Relaxed structures from a DFT study of interstitial H near the interface of amorphous HfO2 on amorphous InGa3Zn2O8

They can include metastable forms and reference structures, such as a clean host or a free molecule. Learned potentials proposed many of the starting structures, and made any amorphous part.

A periodic cell (Ga60HHf80In20O320Zn40, charge -1), relaxed in HSE06:
521
Lattice="11 11 0 -11 11 0 0 0 25.96" pbc="T T T"
O -4.752 8.395 0.01
O 6.252 8.396 0.016
Ga 0.855 4.832 0.163
Ga 0.858 15.854 0.159
O 0.645 1.345 0.406
O 0.634 12.348 0.405
Ga -9.211 9.38 0.571
Ga 1.791 9.355 0.567
O 4.497 5.747 0.741
O -6.704 10.99 0.67
O 4.284 10.989 0.664
O 4.492 16.745 0.729
O 0.491 8.072 0.827
O -0.74 5.832 0.927
O -7.584 8.459 0.903
O 3.43 8.461 0.918
O -0.724 16.863 0.925
O 0.425 19.151 0.867
Zn -6.233 12.89 1.012
Zn 4.761 12.892 0.986
In -1.24 2.427 1.107
In -1.25 13.458 1.121
O -3.294 9.972 1.279
O 7.723 9.955 1.284
O 1.818 5.506 1.647
O 1.811 16.526 1.644
O -3.822 5.848 1.688
Zn 7.297 11.842 1.682
Zn -3.706 11.856 1.695
O -3.831 16.859 1.713
Zn -3.931 7.962 1.769
Zn 7.061 7.979 1.793
In -1.23 9.817 1.828
In -1.215 20.782 1.837
O -9.945 10.388 1.97
O 1.022 10.368 1.952
Ga -6.506 9.779 2.098
Ga 4.488 9.776 2.096
O -4.777 13.631 2.146
O 6.207 13.621 2.138
Zn -5.307 15.585 2.084
Zn 5.693 15.581 2.079
Ga 0.504 6.765 2.247
Ga -9.591 12.297 2.159
Ga 1.397 12.294 2.151
O -7.842 13.032 2.206
O 3.144 13.035 2.181
O -1.991 7.794 2.334
Ga 0.491 17.781 2.251
O 0.59 3.028 2.409
O 0.578 14.033 2.404
In 3.45 17.771 2.445
O -2.012 18.769 2.385
O -2.107 3.719 2.535
Ga -2.109 5.605 2.52
In 3.457 6.768 2.469
O 9.35 11.842 2.47
O -1.666 11.869 2.482
O -2.096 14.751 2.569
Ga -2.13 16.642 2.566
Zn 2.616 3.853 2.708
Zn 2.602 14.852 2.696
O -5.797 8.08 2.854
O 5.21 8.088 2.874
O 5.777 11.05 2.971
O -5.232 11.061 2.983
O 1.706 7.851 3.131
O 1.71 18.852 3.129
O 4.22 4.916 3.377
O 4.207 15.927 3.365
O -0.412 5.787 3.53
O -7.656 10.161 3.487
O 3.326 10.186 3.468
O -0.416 16.808 3.542
Zn -3.463 13.906 3.63
Zn 7.548 13.867 3.611
Ga -9.493 9.653 3.74
Ga 1.497 9.656 3.729
Zn -6.967 12.006 3.734
Zn 4.054 12.022 3.7
Ga 0.164 4.073 3.903
Ga 0.133 15.08 3.89
O -0.729 9.653 3.979
O -0.707 20.633 3.975
O -9.828 11.761 4.097
O 1.153 11.767 4.079
O -2.819 6.061 4.271
O -2.819 17.049 4.338
In -1.979 7.972 4.479
Ga -4.276 10.658 4.476
Ga 6.75 10.663 4.462
In -0.933 11.808 4.514
In 10.09 11.784 4.508
In -1.953 18.956 4.537
O 1.896 4.294 4.572
O 1.874 15.285 4.555
Ga -5.596 7.892 4.712
Ga 5.447 7.892 4.73
O -3.933 8.891 4.674
O 7.095 8.899 4.682
O 3.464 6.909 4.87
O 8.027 11.98 4.931
O 3.45 17.914 4.891
O -0.759 2.97 5.043
O -2.995 11.963 4.958
O -0.768 13.991 5.061
O -4.411 14.59 5.106
O 6.597 14.591 5.069
Ga 3.461 5.07 5.178
Ga 3.431 16.069 5.157
O -7.327 12.941 5.316
O 3.682 12.993 5.259
Ga -3.788 5.213 5.532
O 1.591 9.287 5.574
Ga -3.794 16.208 5.604
O 1.605 20.31 5.591
O 5.877 6.45 5.734
O -5.104 6.458 5.706
O -5.158 11.223 5.986
O 5.867 11.268 5.952
In 1.893 12.308 6.002
Ga 2.759 8.033 6.119
In -9.112 12.227 6.053
Zn -5.95 13.922 6.187
Zn 5.064 13.936 6.159
Ga 2.73 19.019 6.154
O -6.456 8.698 6.343
O 4.563 8.713 6.327
O -1.277 7.908 6.429
O -1.251 18.886 6.477
O -0.204 0.322 6.56
O -0.205 11.349 6.552
Zn -0.011 9.346 6.662
Zn 0.02 20.307 6.723
Ga -0.565 3.403 6.814
Ga -3.583 12.088 6.775
Ga 7.458 12.136 6.756
Ga -0.568 14.454 6.831
O 4.065 15.556 6.819
O 4.068 4.546 6.854
Ga -6.301 10.376 7.13
Ga 4.72 10.41 7.072
O -3.034 5.204 7.237
O 1.026 2.626 7.336
O -0.444 5.15 7.304
O 3.005 11.036 7.34
O 1.036 13.67 7.311
O -3.108 16.221 7.337
Zn -5.338 7.249 7.406
O -8.011 11.007 7.445
O -0.511 16.174 7.388
Zn 5.647 7.216 7.457
O -1.914 2.333 7.591
Ga -1.857 6.622 7.603
O -4.681 13.329 7.57
O -1.907 13.352 7.599
O 6.326 13.355 7.551
O 2.093 7.403 7.701
Ga -1.923 17.664 7.708
O 1.981 18.467 7.728
O -2.686 10.771 7.785
O 8.302 10.801 7.785
O 7.409 7.75 8.126
O -3.59 7.656 8.216
Ga 9.932 11.629 8.227
Ga -1.089 11.677 8.196
Zn 0.953 5.899 8.283
Zn 0.782 16.98 8.478
O 0.406 9.822 8.633
O -5.216 10.396 8.592
O 5.755 10.469 8.569
In -3.324 3.655 8.659
In -3.307 14.603 8.716
O 0.334 20.857 8.698
Ga 4.219 4.66 8.82
Ga -3.546 9.422 8.843
Ga 7.397 9.467 8.802
Ga 4.179 15.709 8.761
O -6.477 6.691 8.865
Ga 2.188 10.37 8.857
Zn 1.726 2.652 9.047
O 4.625 6.634 8.965
Ga -8.851 10.358 8.974
Zn 1.764 13.707 9.013
O -7.278 13.856 9.132
O 3.759 13.908 9.109
O -0.781 6.925 9.194
Zn -5.542 12.532 9.154
Zn 5.459 12.584 9.158
O -0.899 17.961 9.329
Ga 2.911 7.391 9.434
Ga 2.842 18.421 9.428
O 3.457 9.2 9.496
O 6 15.693 9.512
O 2.397 5.487 9.608
O -7.538 9.21 9.576
O -5.024 15.51 9.631
O 2.344 16.503 9.614
O 1.965 11.8 9.948
Ga -0.252 8.716 9.997
O -1.069 11.996 10.04
Ga -0.337 19.691 10.05
O -2.04 9.328 10.119
O 8.863 9.358 10.137
O -9.135 11.771 10.071
O 9.897 12.023 10.064
O -3.808 12.952 10.061
O 7.123 13.18 10.107
In -4.688 6.669 10.171
In -4.428 17.558 10.248
O -2.121 4.206 10.41
O 6.378 8.88 10.432
O -4.57 8.841 10.463
O 1.372 7.865 10.579
Ga 4.81 9.92 10.616
O -2.186 15.06 10.559
O 1.365 18.915 10.57
Ga -1.421 5.899 10.657
Ga -6.127 9.901 10.667
O -6.192 11.717 10.741
O 4.798 11.734 10.734
O 1.157 3.218 10.778
O 1.121 14.167 10.76
Ga -2.665 11.881 11.011
Ga 8.299 12.113 10.991
Ga -1.864 16.892 10.963
O -2.852 6.861 11.146
Zn 0.524 11.49 11.143
In -7.695 13.022 11.166
In 3.32 13.053 11.17
Zn 0.406 0.413 11.31
Ga 1.89 4.862 11.434
Ga 1.812 15.841 11.437
Zn -3.884 14.317 11.533
Ga 7.795 9.192 11.638
Zn 7.306 14.605 11.595
O 3.567 15.076 11.6
O 3.588 4.049 11.673
O -0.013 5.379 11.697
Ga -3.045 8.786 11.665
O -0.118 16.377 11.662
O 5.196 6.671 11.842
O 0.13 9.639 11.825
O -5.9 6.697 11.863
O -0.004 20.572 11.851
In -0.644 3.189 12.045
In -0.753 14.143 11.974
O -3.285 10.641 12.202
O 7.491 10.934 12.163
O 4.416 9.402 12.324
O -6.436 9.424 12.396
Ga 1.198 19.061 12.448
Ga 4.798 5.071 12.506
Ga 1.179 8.087 12.47
O -2.656 13.042 12.52
O 8.447 13.213 12.492
Ga 4.734 16.076 12.503
O 2.142 6.391 12.797
O 0.069 12.333 12.841
O 2.078 17.378 12.771
O 0.146 1.443 12.904
O -8.035 12.056 12.965
O 2.863 12.087 12.957
O -4.729 15.104 13.012
O 6.227 15.148 13.007
O -2.285 16.844 12.951
Zn 5.636 8.123 13.104
H -3.018 16.231 13.115
Zn -5.312 8.072 13.198
O 7.569 8.334 13.166
O 1.386 3.88 13.346
O 1.418 14.906 13.252
O -0.378 7.483 13.413
O -3.404 8.219 13.351
Zn -0.581 10.421 13.451
O -0.345 18.618 13.54
Zn -7.532 10.265 13.624
Zn 3.427 10.306 13.607
Zn -0.735 20.614 13.732
O -1.232 4.233 13.823
Hf 0.1 16.563 13.795
Hf 0.262 5.596 13.871
O -0.985 14.842 13.996
O 2.188 19.654 14.009
Hf 1.711 2.096 14.06
O 2.149 8.646 14.051
Hf -3.56 11.761 14.084
Hf 7.439 11.874 14.096
Hf 1.613 13.157 14.051
O 4.308 5.268 14.333
O 4.245 16.245 14.334
Zn -2.364 18.219 14.402
Zn -2.044 7.554 14.522
Hf 3.21 6.95 14.682
O -2.071 10.624 14.71
O 8.878 10.662 14.668
O -5.224 12.976 14.717
O 5.776 13.069 14.737
Hf 3.143 17.924 14.671
O 4.962 7.96 14.915
O -6.082 7.903 14.973
O 0.439 10.601 15.103
Hf -5.39 14.939 15.086
Hf 5.666 15.042 15.069
O 0.388 21.501 15.063
O -4.884 10.567 15.279
O 6.12 10.647 15.261
O 8.586 13.136 15.306
O 1.563 16.737 15.273
O 1.675 5.745 15.352
O -2.509 13.036 15.37
O 3.29 10.628 15.518
O -7.773 10.656 15.523
O -7.763 13.601 15.504
O 3.112 13.555 15.493
O -3.713 5.042 15.625
O -0.918 5.965 15.631
O -3.729 15.94 15.581
O -1.019 16.885 15.597
O 0.676 1.945 15.79
Hf -1.881 4.116 15.788
O 0.569 13.011 15.789
Hf -1.892 14.998 15.824
Hf 10.017 11.773 16.018
Hf -1.02 11.767 16.095
Hf -6.353 11.935 16.125
Hf 4.613 12.006 16.097
O -3.063 18.901 16.063
O -3.014 7.887 16.152
Hf -9.396 9.407 16.168
Hf 1.613 9.419 16.154
Hf -4.831 8.806 16.425
Hf 6.158 8.863 16.407
O 2.78 7.678 16.593
O 2.733 18.649 16.588
O 0.001 19.037 16.741
O 0.032 8.079 16.764
O -0.018 4.027 16.964
O -0.061 15.025 17.02
Hf 0.612 17.114 17.012
Hf 0.681 6.162 17.075
O -5.598 14.931 17.087
O 5.4 14.932 17.068
Hf 1.909 2.944 17.16
Hf 1.851 13.929 17.168
O 5.501 7.15 17.527
O -0.956 10.345 17.535
O 10.057 10.338 17.463
O -5.491 7.14 17.571
O -5.013 12.174 17.627
O 5.945 12.174 17.612
O -2.53 4.231 17.717
O -2.567 15.224 17.743
Hf -1.867 19.439 17.689
O -1.388 1.781 17.828
Hf -4.148 5.561 17.831
Hf -1.86 8.449 17.761
Hf -4.171 16.557 17.809
O -3.539 9.61 17.941
O 7.476 9.636 17.886
O -6.085 9.682 17.868
O 4.943 9.668 17.932
O -8.872 10.065 17.916
O 2.153 10.074 17.902
O -7.47 12.796 17.875
O -1.422 12.809 17.871
O 3.498 12.822 17.877
O 2.175 4.796 18.002
O 2.14 15.806 17.963
Hf -7.307 8.037 18.433
Hf 3.709 8.03 18.44
O 1.113 1.795 18.614
O 1.069 12.746 18.615
O -2.757 17.803 18.641
O -2.753 6.788 18.691
Hf -5.704 13.785 18.832
Hf 5.277 13.788 18.819
Hf -0.9 3.584 18.867
O -0.233 5.693 18.891
Hf -0.937 14.618 18.906
O -0.249 16.721 18.893
O 1.681 7.466 18.992
O 1.684 18.502 19.013
Hf -4.574 10.894 19.217
Hf 6.397 10.883 19.195
Hf 10.063 11.366 19.213
Hf -0.907 11.41 19.255
Hf -8.315 11.464 19.322
Hf 2.673 11.454 19.325
O -4.89 15.704 19.458
O 6.126 15.679 19.463
O -0.876 19.408 19.518
O -0.856 8.359 19.56
O 3.842 17.37 19.631
O 3.855 6.384 19.655
O 6.915 13.047 19.798
O -4.067 13.056 19.821
Hf 1.791 5.578 19.92
Hf 1.777 16.605 19.888
O -6.355 11.906 19.989
O 4.624 11.904 19.985
O -7.698 9.389 20.084
O 3.271 9.372 20.096
O -2.621 10.773 20.11
O 8.35 10.764 20.086
O 0.781 10.732 20.177
O -10.234 10.759 20.171
O 0.744 3.864 20.338
O -2.098 4.462 20.269
O 0.742 14.879 20.321
O -2.123 15.504 20.288
O -1.11 2.025 20.411
Hf -1.533 6.448 20.444
O -6.814 14.407 20.439
O 4.178 14.409 20.432
Hf -1.547 17.489 20.425
Hf 0.969 8.723 20.506
O -1.125 13.062 20.462
Hf 0.952 19.744 20.493
O -4.849 9.716 20.919
O 6.126 9.719 20.915
O 2.363 12.559 21.15
Hf 4.739 5.293 21.19
O -8.616 12.54 21.151
Hf 4.721 16.295 21.184
O 0.415 6.74 21.266
O -2.928 7.651 21.326
Hf -3.403 14.256 21.285
Hf 7.574 14.264 21.252
O 0.396 17.772 21.255
O -2.961 18.66 21.306
Hf 0.573 2.225 21.495
Hf 0.572 13.273 21.527
O 2.667 5.574 21.746
O 2.648 16.587 21.724
Hf -2.887 9.598 21.795
Hf 8.081 9.607 21.781
Hf -6.618 9.036 21.865
Hf 4.368 9.026 21.873
O -0.727 9.441 21.932
O -0.76 20.434 21.918
O -4.381 4.899 21.991
O -5.727 7.161 21.993
O 5.276 7.159 22.007
Hf -6.782 12.983 22.011
Hf 4.204 12.983 22.002
O -4.37 15.895 22
O 2.278 8.41 22.144
O 2.277 19.428 22.124
O -1.881 5.695 22.499
O -6.733 10.948 22.539
O 4.238 10.944 22.534
O -4.773 13.143 22.52
O 6.21 13.141 22.502
O -1.876 16.722 22.499
O -2.314 2.773 22.884
Hf -3.78 6.669 22.947
O -2.3 13.792 22.923
O -6.763 14.95 22.907
O 4.215 14.954 22.895
Hf -3.778 17.671 22.949
O 0.486 3.408 23.107
Hf 1.628 6.741 23.072
O 0.486 14.45 23.126
Hf 1.629 17.762 23.053
O 0.422 0.899 23.231
O 0.42 11.922 23.242
O -3.875 8.717 23.442
O 7.133 8.713 23.449
O -2.328 10.715 23.483
O 8.642 10.736 23.461
Hf -0.335 10.129 23.735
Hf -0.37 21.13 23.712
Hf -1.314 4.298 23.806
Hf -1.326 15.343 23.834
O 0.342 8.186 23.971
O -6.752 8.909 24.016
O 4.248 8.908 24.023
O -7.823 12.69 24.02
O 3.163 12.693 24.028
O 0.357 19.21 23.974
O 3.089 6.341 24.413
Hf -3.9 13.225 24.421
Hf 7.097 13.21 24.392
O 3.088 17.346 24.394
O 0.289 5.764 24.488
O -5.23 5.962 24.464
O 5.775 5.966 24.474
O 0.296 16.788 24.486
Hf -7.06 10.847 24.571
Hf 3.924 10.846 24.567
Hf 1.278 2.137 24.666
O -2.588 6.723 24.746
O -4.898 11.312 24.715
O 6.081 11.31 24.703
Hf 1.267 13.16 24.677
O -2.571 17.704 24.749
Hf 4.133 4.476 24.782
Hf 4.132 15.478 24.773
O -2.98 3.974 24.961
O -9.058 10.324 24.985
O 1.918 10.298 24.975
O -2.987 14.994 24.986
Hf -3.508 9.912 25.117
Hf 7.484 9.918 25.118
Hf -0.817 7.342 25.382
Hf -6.394 7.447 25.361
Hf 4.61 7.446 25.37
O -5.585 14.009 25.417
O 5.418 14.01 25.395
Hf -0.813 18.358 25.377
O -0.335 3.473 25.512
O 2.318 3.803 25.454
O -1.392 9.414 25.495
O -0.337 14.497 25.526
O 2.319 14.817 25.461
O -1.419 20.414 25.46
Zn -3.772 5.506 25.781
Zn -3.777 16.528 25.805
O -2.773 12.378 25.907
O 8.216 12.35 25.89
